Relaxed structures from a DFT study of the reaction O-H* + Zr(NEtMe)4 → O-Zr(NEtMe)3* + HNEtMe (first ligand exchange) on hydroxylated α-Al2O3(0001), with 15.3 bridging OH per nm²

They can include metastable forms and reference structures, such as a clean host or a free molecule. Learned potentials proposed many of the starting structures, and made any amorphous part.

A slab (Al49C12H53N4O84Zr), relaxed in r2SCAN+rVV10 with the first 35 atoms held:
203
Lattice="12.5758 0 0 -6.2879 10.891 0 0 0 27.5" pbc="T T F"
Al 0.001 0 6
Al 8.085 1.556 6
Al 3.594 3.112 6
Al -0.897 4.668 6
Al 7.187 6.224 6
Al 2.696 7.78 6
Al -1.796 9.335 6
O 11.002 0.59 6.137
O 1.299 1.069 6.137
O 3.871 1.453 6.137
O 6.511 2.146 6.137
O 9.383 2.625 6.137
O -0.621 3.009 6.137
O 2.019 3.702 6.137
O 4.892 4.181 6.137
O 7.464 4.565 6.137
O -2.472 5.258 6.137
O 0.401 5.737 6.137
O 2.972 6.121 6.137
O 5.612 6.814 6.137
O -4.091 7.293 6.137
O -1.519 7.677 6.137
O 1.121 8.369 6.137
O 3.994 8.848 6.137
O 6.565 9.233 6.137
O -3.37 9.925 6.137
O -0.498 10.404 6.137
O 2.074 10.789 6.137
Al 5.391 1.038 7.002
Al 0.899 2.594 7.002
Al 8.984 4.149 7.002
Al 4.492 5.705 7.002
Al 0.001 7.261 7.002
Al -4.491 8.817 7.002
Al 3.594 10.373 7.002
Al 2.695 0.517 7.281
Al 10.78 2.075 7.281
Al 6.29 3.63 7.28
Al 1.797 5.189 7.281
Al -2.693 6.742 7.28
Al 5.39 8.299 7.281
Al 0.9 9.854 7.28
O 4.274 0.067 8.281
O 6.787 0.56 8.275
O 9.597 0.934 8.277
O -0.214 1.621 8.278
O 2.297 2.118 8.285
O 5.103 2.489 8.283
O 7.868 3.177 8.282
O 10.384 3.669 8.279
O 0.616 4.042 8.282
O 3.378 4.733 8.278
O 5.89 5.224 8.281
O 8.7 5.597 8.28
O -1.114 6.288 8.277
O 1.404 6.781 8.28
O 4.207 7.154 8.279
O 6.972 7.843 8.278
O -3.091 8.338 8.275
O -0.282 8.712 8.276
O 2.478 9.402 8.277
O 4.993 9.894 8.275
O -4.774 10.269 8.277
Al 0.001 0 9.148
Al 3.594 3.117 9.145
Al -1.793 9.332 9.149
Al 8.085 1.553 9.15
Al -0.898 4.668 9.155
Al 7.19 6.223 9.151
Al 2.697 7.783 9.161
Al 5.384 1.034 9.611
Al 0.899 2.593 9.61
Al 8.984 4.148 9.615
Al 4.495 5.708 9.604
Al 0.003 7.264 9.61
Al -4.489 8.811 9.61
Al 3.588 10.372 9.61
O 8.359 0.125 10.46
O 11.183 0.475 10.464
O 1.104 0.961 10.469
O 3.853 1.67 10.471
O 6.689 2.033 10.463
O 9.198 2.521 10.469
O -0.613 3.216 10.472
O 2.209 3.614 10.481
O 4.69 4.072 10.474
O 7.455 4.787 10.469
O -2.279 5.132 10.472
O 0.211 5.629 10.453
O 2.989 6.323 10.477
O 5.8 6.706 10.461
O 8.311 7.178 10.46
O -1.516 7.899 10.46
O 1.314 8.25 10.463
O 3.804 8.739 10.454
O 6.564 9.452 10.454
O -3.188 9.808 10.465
O -0.682 10.299 10.459
Al 2.678 0.503 11.401
Al 10.782 2.066 11.392
Al 6.283 3.627 11.382
Al 1.787 5.222 11.383
Al -2.675 6.729 11.389
Al 5.39 8.306 11.383
Al 0.911 9.845 11.381
Al 8.058 1.581 11.722
Al 3.57 3.085 11.706
Al -0.88 4.666 11.733
Al 7.183 6.242 11.719
Al -1.815 9.356 11.716
Al 6.25 10.87 11.719
Al 2.701 7.782 11.751
O 6.946 0.443 12.615
O 9.598 1.114 12.572
O 2.349 2.039 12.573
O 5.116 2.64 12.562
O 7.644 3.114 12.609
H 1.075 3.408 12.645
O -2.003 3.545 12.625
H 8.383 3.746 12.627
O 0.683 4.291 12.613
O 5.96 5.157 12.564
O 8.716 5.751 12.56
O -1.292 6.201 12.616
O 1.573 6.648 12.571
H -0.536 6.814 12.625
O 4.25 7.427 12.62
O 6.788 7.766 12.606
O -2.929 8.213 12.608
H 7.542 8.378 12.639
O -0.274 8.893 12.562
O 2.28 9.32 12.616
O 5.11 9.771 12.575
H 3.047 9.919 12.644
O -4.773 10.425 12.561
O -2.235 10.882 12.608
H 4.793 0.62 12.655
O -0.445 1.478 12.656
H 0.409 1.926 12.689
H 4.122 4.987 12.665
H 4.64 6.555 12.731
O 3.251 4.565 12.787
H 7.364 0.149 13.428
H -2.541 7.932 13.44
H 5.354 9.409 13.428
H 9.764 1.371 13.479
H 2.558 2.047 13.547
H 5.314 2.907 13.463
H -1.611 3.278 13.46
H 6.005 4.919 13.518
H 8.864 5.969 13.48
H 1.725 6.326 13.485
H -0.119 9.199 13.456
H -4.593 10.656 13.472
H 8.014 4.258 14.713
H -0.222 5.58 14.838
H 6.006 6.767 14.786
H 2.48 7.89 14.785
H 3.768 0.592 14.862
H -0.07 7.868 14.868
H 0.603 2.26 15.029
H 4.306 6.637 15.043
H 1.382 0.711 15.23
N 2.678 2.368 15.272
N 5.32 4.783 15.271
N 1.828 5.969 15.303
H 4.747 1.94 15.408
Zr 3.218 4.436 15.393
C 5.27 6.24 15.405
H 0.676 4.229 15.46
C 3.779 1.446 15.553
C 1.393 1.754 15.594
C 0.552 5.317 15.567
C 1.916 7.41 15.592
C 7.786 4.63 15.713
H 7.906 5.716 15.73
C 0.572 8.116 15.715
H 0.729 9.198 15.735
H 6.304 3.135 16.098
C 6.371 4.228 16.12
H 8.512 4.209 16.412
H 5.383 6.556 16.453
H 2.485 7.584 16.517
H 3.766 1.062 16.581
H 0.172 5.487 16.582
H 0.04 7.843 16.628
C 1.035 1.749 17.077
H 0.055 1.291 17.231
H 6.201 4.537 17.164
H 1.013 2.769 17.467
N 3.187 4.545 17.478
H 4.433 2.845 17.594
H 1.762 1.183 17.661
H 1.777 6.042 17.805
C 3.873 3.52 18.243
C 2.505 5.464 18.372
H 3.965 7.064 18.39
H 3.161 2.907 18.819
H 4.595 3.934 18.959
H 1.932 4.889 19.122
C 3.428 6.438 19.105
H 4.166 5.92 19.719
H 2.85 7.09 19.765

A slab (Al49C12H53N4O84Zr), relaxed in r2SCAN+rVV10 with the first 35 atoms held:
203
Lattice="12.5758 0 0 -6.2879 10.891 0 0 0 27.5" pbc="T T F"
Al 0.001 0 6
Al 8.085 1.556 6
Al 3.594 3.112 6
Al -0.897 4.668 6
Al 7.187 6.224 6
Al 2.696 7.78 6
Al -1.796 9.335 6
O 11.002 0.59 6.137
O 1.299 1.069 6.137
O 3.871 1.453 6.137
O 6.511 2.146 6.137
O 9.383 2.625 6.137
O -0.621 3.009 6.137
O 2.019 3.702 6.137
O 4.892 4.181 6.137
O 7.464 4.565 6.137
O -2.472 5.258 6.137
O 0.401 5.737 6.137
O 2.972 6.121 6.137
O 5.612 6.814 6.137
O -4.091 7.293 6.137
O -1.519 7.677 6.137
O 1.121 8.369 6.137
O 3.994 8.848 6.137
O 6.565 9.233 6.137
O -3.37 9.925 6.137
O -0.498 10.404 6.137
O 2.074 10.789 6.137
Al 5.391 1.038 7.002
Al 0.899 2.594 7.002
Al 8.984 4.149 7.002
Al 4.492 5.705 7.002
Al 0.001 7.261 7.002
Al -4.491 8.817 7.002
Al 3.594 10.373 7.002
Al 2.696 0.52 7.281
Al 10.78 2.075 7.28
Al 6.288 3.631 7.281
Al 1.797 5.186 7.283
Al -2.695 6.742 7.279
Al 5.391 8.299 7.281
Al 0.9 9.855 7.28
O 4.278 0.064 8.283
O 6.789 0.556 8.28
O 9.599 0.932 8.278
O -0.214 1.624 8.279
O 2.3 2.119 8.28
O 5.107 2.488 8.28
O 7.868 3.175 8.279
O 10.381 3.67 8.275
O 0.616 4.05 8.283
O 3.375 4.734 8.285
O 5.887 5.226 8.275
O 8.697 5.599 8.274
O -1.113 6.288 8.281
O 1.398 6.784 8.279
O 4.203 7.154 8.282
O 6.969 7.847 8.275
O -3.092 8.338 8.276
O -0.283 8.711 8.282
O 2.478 9.401 8.28
O 4.995 9.897 8.276
O -4.771 10.27 8.276
Al 0.006 0.003 9.149
Al 7.182 6.222 9.143
Al 2.693 7.779 9.149
Al 8.087 1.553 9.152
Al 3.597 3.11 9.157
Al -0.901 4.665 9.151
Al -1.797 9.332 9.151
Al 5.389 1.033 9.614
Al 0.902 2.601 9.616
Al 8.977 4.146 9.607
Al 4.479 5.707 9.617
Al -0.001 7.263 9.607
Al -4.492 8.822 9.607
Al 3.6 10.377 9.608
O 8.288 7.184 10.448
O 8.367 0.119 10.462
O 11.192 0.484 10.464
O 1.123 0.969 10.463
O 3.875 1.677 10.469
O 6.696 2.029 10.467
O 9.195 2.517 10.464
O -0.621 3.242 10.458
O 2.202 3.593 10.483
O 4.704 4.077 10.467
O 7.458 4.784 10.456
O -2.29 5.144 10.457
O 0.214 5.659 10.493
O 2.95 6.34 10.481
O 5.795 6.704 10.458
O -1.528 7.888 10.462
O 1.315 8.253 10.475
O 3.822 8.745 10.454
O 6.574 9.463 10.458
O -3.179 9.813 10.464
O -0.677 10.285 10.473
Al 2.711 0.517 11.391
Al 10.782 2.081 11.383
Al 6.29 3.624 11.383
Al 1.786 5.183 11.436
Al -2.73 6.726 11.362
Al 5.409 8.308 11.396
Al 0.916 9.849 11.382
Al -0.007 0.034 11.716
Al 8.064 1.568 11.727
Al 3.572 3.147 11.732
Al -0.913 4.693 11.724
Al 7.145 6.24 11.71
Al 2.739 7.804 11.712
Al -1.803 9.339 11.722
O 4.255 7.327 12.527
O 6.923 0.426 12.587
O 9.609 1.1 12.571
O -0.41 1.562 12.608
O 2.462 2.002 12.62
H 0.333 2.19 12.628
O 5.113 2.659 12.571
O 7.658 3.089 12.631
O 10.516 3.565 12.587
H 8.413 3.704 12.648
O 0.612 4.279 12.591
O 3.173 4.683 12.631
O 6.034 5.107 12.596
H 3.918 5.308 12.624
O 8.675 5.757 12.557
O -1.4 6.197 12.64
O 6.791 7.775 12.613
O -2.967 8.223 12.573
H 7.559 8.371 12.618
O -0.247 8.802 12.559
O 2.296 9.326 12.614
O 5.164 9.793 12.6
H 3.035 9.957 12.647
O -4.757 10.448 12.57
O -2.199 10.857 12.634
H 4.847 0.576 12.652
H -0.798 6.951 12.657
H 0.816 7.308 12.653
O 1.613 6.76 12.776
H 2.865 1.72 13.444
H -1.707 3.302 13.439
H 6.429 4.823 13.423
H 5.574 9.457 13.401
H 7.231 0.147 13.452
H 9.781 1.354 13.478
H 5.305 2.899 13.477
H 0.724 4.572 13.533
H 8.853 6.024 13.458
H 4.217 7.364 13.498
H -2.676 7.976 13.452
H -0.011 8.875 13.515
H -4.605 10.721 13.475
H -0.551 2.552 14.744
H 4.655 4.663 14.788
H 5.798 6.944 14.752
H -1.307 5.024 14.882
H -1.742 8.792 14.95
H 4.504 9.173 14.943
H -1.272 7.086 15.08
H 1.767 3.096 15.202
H 1.428 10.243 15.244
N 0.732 4.953 15.261
Zr 1.723 6.824 15.332
N 3.789 7.197 15.312
N 0.32 8.467 15.262
H -0.312 10.465 15.324
H 2.833 9.076 15.389
C -1.074 8.087 15.474
H 2.743 4.483 15.587
C -0.635 4.567 15.617
C 5.112 6.627 15.554
C 3.811 8.623 15.592
C -0.891 3.06 15.651
H 6.162 4.757 15.724
C 5.129 5.115 15.662
C 0.517 9.846 15.707
H 10.612 2.881 15.772
C 1.752 4.046 15.754
H -0.388 2.584 16.494
H 5.525 7.053 16.483
H -1.385 8.1 16.527
H 4.61 4.775 16.56
H -0.922 4.968 16.602
H 4.075 8.845 16.637
H 1.668 3.841 16.831
C 0.618 10.026 17.22
N 1.843 6.76 17.42
H 7.042 0.189 17.474
H -0.259 6.734 17.515
H 1.46 9.454 17.615
H 3.876 7.009 17.738
H -0.286 9.678 17.721
C 0.609 6.626 18.166
C 2.976 6.828 18.321
H 3.285 4.691 18.546
H 0.509 5.653 18.667
H 0.525 7.402 18.946
H 2.858 7.691 19.004
C 3.198 5.579 19.177
H 4.118 5.679 19.757
H 2.382 5.413 19.881

A slab (Al49C12H53N4O84Zr), relaxed in r2SCAN+rVV10 with the first 35 atoms held:
203
Lattice="12.5758 0 0 -6.2879 10.891 0 0 0 27.5" pbc="T T F"
Al 0.001 0 6
Al 8.085 1.556 6
Al 3.594 3.112 6
Al -0.897 4.668 6
Al 7.187 6.224 6
Al 2.696 7.78 6
Al -1.796 9.335 6
O 11.002 0.59 6.137
O 1.299 1.069 6.137
O 3.871 1.453 6.137
O 6.511 2.146 6.137
O 9.383 2.625 6.137
O -0.621 3.009 6.137
O 2.019 3.702 6.137
O 4.892 4.181 6.137
O 7.464 4.565 6.137
O -2.472 5.258 6.137
O 0.401 5.737 6.137
O 2.972 6.121 6.137
O 5.612 6.814 6.137
O -4.091 7.293 6.137
O -1.519 7.677 6.137
O 1.121 8.369 6.137
O 3.994 8.848 6.137
O 6.565 9.233 6.137
O -3.37 9.925 6.137
O -0.498 10.404 6.137
O 2.074 10.789 6.137
Al 5.391 1.038 7.002
Al 0.899 2.594 7.002
Al 8.984 4.149 7.002
Al 4.492 5.705 7.002
Al 0.001 7.261 7.002
Al -4.491 8.817 7.002
Al 3.594 10.373 7.002
Al 2.696 0.52 7.281
Al 10.78 2.075 7.28
Al 6.288 3.631 7.281
Al 1.798 5.187 7.282
Al -2.695 6.742 7.28
Al 5.39 8.299 7.281
Al 0.9 9.854 7.28
O 4.278 0.064 8.283
O 6.789 0.556 8.28
O 9.599 0.933 8.276
O -0.213 1.625 8.28
O 2.299 2.118 8.278
O 5.108 2.487 8.278
O 7.869 3.175 8.279
O 10.381 3.671 8.276
O 0.616 4.05 8.283
O 3.375 4.734 8.284
O 5.888 5.226 8.275
O 8.698 5.6 8.277
O -1.114 6.288 8.281
O 1.397 6.784 8.278
O 4.204 7.153 8.281
O 6.969 7.846 8.277
O -3.093 8.337 8.277
O -0.284 8.711 8.283
O 2.478 9.4 8.279
O 4.994 9.897 8.276
O -4.772 10.27 8.278
Al 8.089 1.553 9.149
Al -0.901 4.666 9.15
Al 7.182 6.222 9.147
Al 0.005 0.002 9.151
Al 3.598 3.109 9.153
Al 2.694 7.78 9.15
Al -1.8 9.331 9.153
Al 5.392 1.032 9.612
Al 0.9 2.599 9.613
Al 8.976 4.148 9.609
Al 4.482 5.708 9.616
Al -0.002 7.266 9.606
Al -4.496 8.821 9.61
Al 3.601 10.375 9.609
O 8.369 0.12 10.458
O 11.192 0.489 10.461
O 1.12 0.969 10.464
O 3.876 1.676 10.463
O 6.697 2.031 10.465
O 9.197 2.52 10.464
O -0.618 3.243 10.46
O 2.202 3.59 10.477
O 4.706 4.075 10.464
O 7.459 4.785 10.46
O -2.29 5.146 10.462
O 0.214 5.658 10.488
O 2.949 6.34 10.474
O 5.796 6.703 10.46
O 8.289 7.186 10.456
O -1.528 7.888 10.467
O 1.312 8.251 10.477
O 3.819 8.74 10.452
O 6.57 9.462 10.463
O -3.18 9.81 10.465
O -0.676 10.284 10.473
Al 2.706 0.514 11.38
Al 10.784 2.082 11.383
Al 6.291 3.625 11.384
Al 1.792 5.185 11.414
Al -2.731 6.729 11.371
Al 5.404 8.305 11.41
Al 0.918 9.848 11.383
Al -0.011 0.031 11.721
Al 8.066 1.571 11.721
Al 3.572 3.145 11.725
Al -0.912 4.698 11.721
Al 7.143 6.244 11.718
Al 2.739 7.8 11.717
Al -1.797 9.339 11.727
O 4.251 7.324 12.528
O 6.929 0.428 12.577
H 4.844 0.594 12.614
O 9.607 1.107 12.571
O -0.414 1.557 12.623
O 2.469 1.995 12.62
H 0.334 2.177 12.649
O 5.111 2.655 12.57
O 7.657 3.088 12.631
O -2.046 3.565 12.595
O 0.622 4.278 12.579
O 3.175 4.687 12.609
O 6.031 5.104 12.602
H 3.923 5.31 12.609
O 8.676 5.76 12.564
O -1.391 6.202 12.642
O 6.781 7.773 12.625
O -2.957 8.228 12.593
H 7.539 8.381 12.638
O -0.247 8.806 12.573
O 2.301 9.329 12.609
O 5.133 9.803 12.576
H 3.049 9.951 12.624
O -4.759 10.446 12.568
O -2.197 10.868 12.621
H 8.408 3.706 12.655
H -0.796 6.961 12.659
H 0.814 7.317 12.653
O 1.603 6.756 12.777
H 7.25 0.15 13.437
H 2.909 1.67 13.41
H -1.665 3.288 13.432
H 6.425 4.833 13.434
H 5.418 9.512 13.443
H 9.769 1.37 13.476
H 5.297 2.899 13.476
H 0.764 4.599 13.495
H 8.842 6.027 13.468
H 4.217 7.308 13.508
H -2.653 7.978 13.467
H -0.008 8.88 13.538
H -4.611 10.713 13.475
H 5.456 -0.001 14.66
H 2.171 3.209 14.744
H -0.244 3.164 14.827
H -1.765 5.222 14.765
H 4.734 5.281 15.039
H 5.181 8.71 15.061
H 1.665 10.229 15.068
H 5.827 6.629 15.211
N 0.47 8.543 15.233
H 3.493 9.226 15.159
H 3.034 4.624 15.267
N 0.928 4.822 15.312
Zr 1.691 6.774 15.334
N 3.8 7.136 15.27
H -1.658 8.64 15.329
C 2.139 4.028 15.473
H -0.963 7.044 15.539
C 5.975 0.021 15.62
C -0.214 3.96 15.592
C 4.884 6.211 15.598
C 4.216 8.505 15.551
C -1.56 4.652 15.674
C 0.825 9.89 15.686
H 6.376 1.026 15.77
H 10.225 3.906 15.791
C -0.806 8.103 15.774
H -1.05 10.731 16.404
H -0.036 3.421 16.538
H 2.228 3.616 16.489
H -1.606 5.317 16.538
H 4.373 8.716 16.618
H 1.193 9.879 16.724
H -0.873 8.206 16.867
C 5.031 5.9 17.085
H 5.854 5.2 17.253
N 1.582 6.708 17.422
H 4.111 5.461 17.477
H 2.582 8.559 17.521
H 0.841 4.797 17.731
H 5.24 6.804 17.66
C 2.143 7.809 18.179
C 1.113 5.671 18.319
H -0.922 6.381 18.573
H 1.398 8.331 18.795
H 2.942 7.463 18.857
H 1.938 5.36 18.988
C -0.083 6.058 19.192
H -0.407 5.202 19.788
H 0.157 6.866 19.885

A slab (Al49C12H53N4O84Zr), relaxed in r2SCAN+rVV10 with the first 35 atoms held:
203
Lattice="12.5758 0 0 -6.2879 10.891 0 0 0 27.5" pbc="T T F"
Al 0.001 0 6
Al 8.085 1.556 6
Al 3.594 3.112 6
Al -0.897 4.668 6
Al 7.187 6.224 6
Al 2.696 7.78 6
Al -1.796 9.335 6
O 11.002 0.59 6.137
O 1.299 1.069 6.137
O 3.871 1.453 6.137
O 6.511 2.146 6.137
O 9.383 2.625 6.137
O -0.621 3.009 6.137
O 2.019 3.702 6.137
O 4.892 4.181 6.137
O 7.464 4.565 6.137
O -2.472 5.258 6.137
O 0.401 5.737 6.137
O 2.972 6.121 6.137
O 5.612 6.814 6.137
O -4.091 7.293 6.137
O -1.519 7.677 6.137
O 1.121 8.369 6.137
O 3.994 8.848 6.137
O 6.565 9.233 6.137
O -3.37 9.925 6.137
O -0.498 10.404 6.137
O 2.074 10.788 6.137
Al 5.39 1.038 7.002
Al 0.899 2.594 7.002
Al 8.984 4.149 7.002
Al 4.492 5.705 7.002
Al 0.001 7.261 7.002
Al -4.49 8.817 7.002
Al 3.594 10.373 7.002
Al 2.696 0.519 7.28
Al 10.78 2.075 7.281
Al 6.289 3.631 7.281
Al 1.797 5.187 7.282
Al -2.694 6.742 7.281
Al 5.39 8.298 7.281
Al 0.899 9.854 7.281
O 4.275 0.066 8.279
O 6.789 0.559 8.279
O 9.597 0.933 8.281
O -0.216 1.622 8.281
O 2.298 2.116 8.278
O 5.106 2.489 8.279
O 7.869 3.177 8.282
O 10.382 3.67 8.279
O 0.615 4.045 8.279
O 3.377 4.733 8.281
O 5.89 5.226 8.277
O 8.699 5.6 8.279
O -1.114 6.288 8.281
O 1.399 6.783 8.278
O 4.208 7.157 8.281
O 6.97 7.845 8.279
O -3.092 8.338 8.278
O -0.283 8.712 8.277
O 2.479 9.401 8.28
O 4.992 9.895 8.278
O -4.774 10.269 8.277
Al 0.002 -0.001 9.149
Al 7.186 6.221 9.149
Al -1.794 9.334 9.149
Al 8.086 1.554 9.153
Al 3.593 3.112 9.151
Al -0.896 4.667 9.152
Al 2.695 7.779 9.152
Al 5.387 1.039 9.609
Al 0.897 2.597 9.613
Al 8.98 4.148 9.612
Al 4.486 5.706 9.613
Al 0.001 7.26 9.612
Al -4.492 8.817 9.609
Al 3.591 10.373 9.611
O 8.361 0.117 10.469
O 11.186 0.479 10.468
O 1.113 0.966 10.466
O 3.87 1.677 10.464
O 6.695 2.033 10.468
O 9.196 2.519 10.47
O -0.624 3.232 10.465
O 2.202 3.591 10.471
O 4.707 4.076 10.466
O 7.463 4.786 10.466
O -2.289 5.144 10.469
O 0.214 5.632 10.469
O 2.965 6.344 10.465
O 5.799 6.7 10.465
O 8.298 7.186 10.463
O -1.519 7.899 10.461
O 1.306 8.263 10.465
O 3.804 8.745 10.468
O 6.567 9.456 10.459
O -3.187 9.812 10.467
O -0.688 10.298 10.458
Al 2.696 0.517 11.385
Al 10.781 2.073 11.387
Al 6.29 3.627 11.387
Al 1.797 5.189 11.41
Al -2.695 6.741 11.379
Al 5.393 8.298 11.379
Al 0.89 9.848 11.385
Al 12.557 0.022 11.719
Al 8.062 1.571 11.726
Al 3.571 3.131 11.719
Al -0.92 4.689 11.721
Al 7.165 6.242 11.721
Al 2.673 7.793 11.725
Al -1.814 9.352 11.719
O 4.225 7.32 12.544
O 6.927 0.44 12.591
H 4.826 0.601 12.627
O 9.604 1.095 12.573
O -0.423 1.54 12.631
O 2.449 1.999 12.613
O 5.112 2.656 12.573
O 7.662 3.093 12.633
O -2.043 3.556 12.615
O 0.616 4.211 12.573
O 3.174 4.649 12.625
O 6.046 5.109 12.618
H 3.914 5.279 12.633
O 8.708 5.767 12.568
O -1.316 6.219 12.623
O 1.543 6.677 12.605
H -0.562 6.835 12.619
O 6.766 7.764 12.629
O -2.945 8.22 12.601
O -0.275 8.894 12.574
O 2.278 9.318 12.649
O 5.149 9.776 12.598
H 3.02 9.948 12.615
O -4.768 10.436 12.571
O -2.217 10.879 12.622
H 0.328 2.159 12.655
H 8.418 3.705 12.654
H 7.522 8.376 12.652
H 7.247 0.143 13.446
H 2.854 1.713 13.435
H -1.637 3.27 13.437
H 6.463 4.816 13.432
H -2.538 7.923 13.418
H 5.555 9.469 13.412
H 9.769 1.368 13.475
H 5.268 2.944 13.472
H 0.785 4.485 13.475
H 8.869 6.038 13.471
H 1.822 6.545 13.525
H 4.418 7.484 13.466
H -0.103 9.184 13.478
H -4.615 10.719 13.472
H 3.589 9.73 14.596
H -1.947 9.407 14.737
H 4.009 5.729 14.837
H 5.445 0.575 14.884
H -0.313 5.864 14.854
H 1.916 4.643 15.028
H 7.952 0.92 15.192
H -1.167 7.91 15.289
H 10.536 0.238 15.444
C -1.321 8.968 15.526
H 5.09 9.572 15.514
C 4.091 10.04 15.522
N 2.251 6.626 15.625
H 4.251 7.335 15.56
N -0.049 9.675 15.635
C 3.693 6.398 15.65
C 5.978 0.213 15.776
C 1.577 5.35 15.806
C 0.063 5.466 15.801
C 7.224 1.051 15.999
H 6.962 2.111 16.025
H -0.396 4.486 15.955
Zr 1.646 8.573 16.219
H -1.899 9.021 16.462
H 5.288 0.372 16.624
H 4.015 5.93 16.597
H -0.274 6.117 16.615
N 3.306 9.68 16.679
H 1.9 4.894 16.76
H 7.724 0.792 16.935
H 5.957 9.636 17.616
H 10.319 0.342 17.884
C 3.858 10.144 17.935
N 1.016 8.204 18.128
H -0.728 9.326 18.171
H 2.543 6.771 18.3
C 5.158 9.45 18.336
H 5.006 8.371 18.402
H 3.11 9.978 18.714
C 1.774 7.247 18.915
C -0.065 8.821 18.876
H 1.125 6.452 19.311
H 5.501 9.81 19.308
H -0.662 8.037 19.371
H 0.915 10.667 19.443
H 2.286 7.711 19.768
C 0.392 9.836 19.922
H -0.468 10.241 20.461
H 1.063 9.39 20.658

A slab (Al49C9H44N3O84Zr), relaxed in r2SCAN+rVV10 with the first 35 atoms held:
190
Lattice="12.5758 0 0 -6.2879 10.891 0 0 0 27.5" pbc="T T F"
Al 0.001 0 6
Al 8.085 1.556 6
Al 3.594 3.112 6
Al -0.897 4.668 6
Al 7.187 6.224 6
Al 2.696 7.78 6
Al -1.796 9.335 6
O 11.002 0.59 6.137
O 1.299 1.069 6.137
O 3.871 1.453 6.137
O 6.511 2.146 6.137
O 9.383 2.625 6.137
O -0.621 3.009 6.137
O 2.019 3.702 6.137
O 4.892 4.181 6.137
O 7.464 4.565 6.137
O -2.472 5.258 6.137
O 0.401 5.737 6.137
O 2.972 6.121 6.137
O 5.612 6.814 6.137
O -4.091 7.293 6.137
O -1.519 7.677 6.137
O 1.121 8.369 6.137
O 3.994 8.848 6.137
O 6.565 9.233 6.137
O -3.37 9.925 6.137
O -0.498 10.404 6.137
O 2.074 10.789 6.137
Al 5.391 1.038 7.002
Al 0.899 2.594 7.002
Al 8.984 4.149 7.002
Al 4.492 5.705 7.002
Al 0.001 7.261 7.002
Al -4.491 8.817 7.002
Al 3.594 10.373 7.002
Al 2.695 0.517 7.281
Al 10.779 2.073 7.282
Al 6.291 3.63 7.28
Al 1.796 5.19 7.28
Al -2.694 6.744 7.28
Al 5.39 8.298 7.281
Al 0.9 9.854 7.281
O 4.27 0.071 8.283
O 6.786 0.56 8.277
O 9.598 0.932 8.278
O -0.216 1.623 8.284
O 2.296 2.119 8.286
O 5.104 2.49 8.283
O 7.872 3.174 8.28
O 10.388 3.666 8.283
O 0.615 4.043 8.285
O 3.377 4.73 8.277
O 5.892 5.222 8.276
O 8.705 5.597 8.277
O -1.115 6.289 8.279
O 1.398 6.784 8.277
O 4.21 7.155 8.275
O 6.973 7.842 8.278
O -3.094 8.341 8.274
O -0.287 8.716 8.275
O 2.479 9.401 8.279
O 4.992 9.892 8.275
O -4.778 10.269 8.279
Al 3.595 3.117 9.144
Al 7.194 6.218 9.148
Al 6.284 10.887 9.148
Al 8.088 1.55 9.152
Al -0.898 4.671 9.153
Al 2.698 7.782 9.162
Al -1.799 9.335 9.151
Al 5.384 1.041 9.613
Al 0.899 2.593 9.609
Al 8.989 4.143 9.614
Al 4.501 5.713 9.601
Al -0.006 7.274 9.609
Al -4.498 8.81 9.612
Al 3.587 10.36 9.616
O 2.976 6.34 10.434
O 8.358 0.122 10.463
O 11.182 0.468 10.462
O 1.105 0.962 10.47
O 3.85 1.688 10.473
O 6.694 2.035 10.466
O 9.206 2.516 10.474
O -0.598 3.224 10.499
O 2.193 3.616 10.492
O 4.701 4.079 10.469
O 7.471 4.781 10.457
O -2.276 5.131 10.47
O 0.209 5.627 10.458
O 5.809 6.695 10.454
O 8.31 7.181 10.463
O -1.529 7.904 10.451
O 1.303 8.261 10.457
O 3.799 8.733 10.468
O 6.556 9.44 10.462
O -3.196 9.814 10.466
O -0.696 10.307 10.462
Al 1.799 5.265 11.341
Al 2.679 0.513 11.38
Al 10.787 2.059 11.398
Al 6.3 3.627 11.384
Al -2.677 6.735 11.387
Al 5.373 8.264 11.41
Al 0.895 9.853 11.384
Al 8.067 1.572 11.728
Al 3.586 3.143 11.707
Al -0.89 4.677 11.732
Al 7.183 6.239 11.714
Al -1.829 9.366 11.723
Al 6.242 10.843 11.712
Al 2.647 7.779 11.764
O 4.216 7.304 12.531
O -0.284 8.89 12.532
O 4.036 0.014 12.617
O 6.929 0.45 12.603
H 4.794 0.622 12.648
O 9.608 1.102 12.573
O -0.44 1.464 12.634
O 2.359 2.088 12.603
O 5.103 2.647 12.562
O 7.658 3.094 12.629
O -1.996 3.546 12.625
O 6.037 5.108 12.569
H 3.976 5.284 12.606
O 8.719 5.759 12.57
O -1.292 6.207 12.597
O 1.582 6.628 12.623
H -0.542 6.827 12.638
O 6.773 7.747 12.627
O -2.934 8.218 12.615
O 2.259 9.325 12.63
O 5.116 9.744 12.596
H 3.029 9.919 12.645
O -4.771 10.45 12.559
H 0.42 1.899 12.651
H 1.077 3.435 12.74
H 8.396 3.725 12.663
O 0.691 4.327 12.704
O 3.215 4.67 12.663
H 7.525 8.361 12.653
H 7.29 0.155 13.442
H 6.356 4.864 13.44
H -2.544 7.934 13.447
H 9.77 1.336 13.487
H 2.657 1.861 13.49
H 5.306 2.836 13.478
H -1.661 3.305 13.492
H 8.863 6.033 13.477
H 4.266 7.236 13.496
H -0.107 9.047 13.458
H 5.411 9.444 13.458
H -4.596 10.61 13.486
Zr 1.783 5.606 14.412
H 0.083 2.688 14.478
H 4.635 4.578 14.764
H 1.18 8.546 14.806
H -2.064 5.722 14.981
H 3.983 9.107 14.961
H 5.695 5.947 15.147
H 2.075 1.174 15.212
H -0.565 8.579 15.191
N 3.595 6.324 15.281
C 4.747 5.451 15.411
H 5.49 8.296 15.447
H 0.431 0.553 15.48
C 0.543 2.717 15.463
N 1.459 3.831 15.529
N 0.431 6.725 15.539
C 0.414 8.168 15.495
H -2.32 7.308 15.733
C 1.14 1.337 15.761
C 4.497 8.607 15.786
C -2.004 6.278 15.92
H -0.285 2.868 16.184
C 3.671 7.408 16.255
H 4.855 5.083 16.444
C -0.572 6.212 16.459
H 2.664 7.751 16.497
H 0.621 8.608 16.486
H -2.706 5.85 16.64
H 4.631 9.334 16.593
H -0.337 5.169 16.679
H 1.375 1.212 16.819
C 2.032 3.927 16.868
H 2.528 4.889 17.013
H 2.772 3.141 17.074
H 4.096 7.024 17.197
H -0.521 6.761 17.415
H 1.25 3.843 17.641
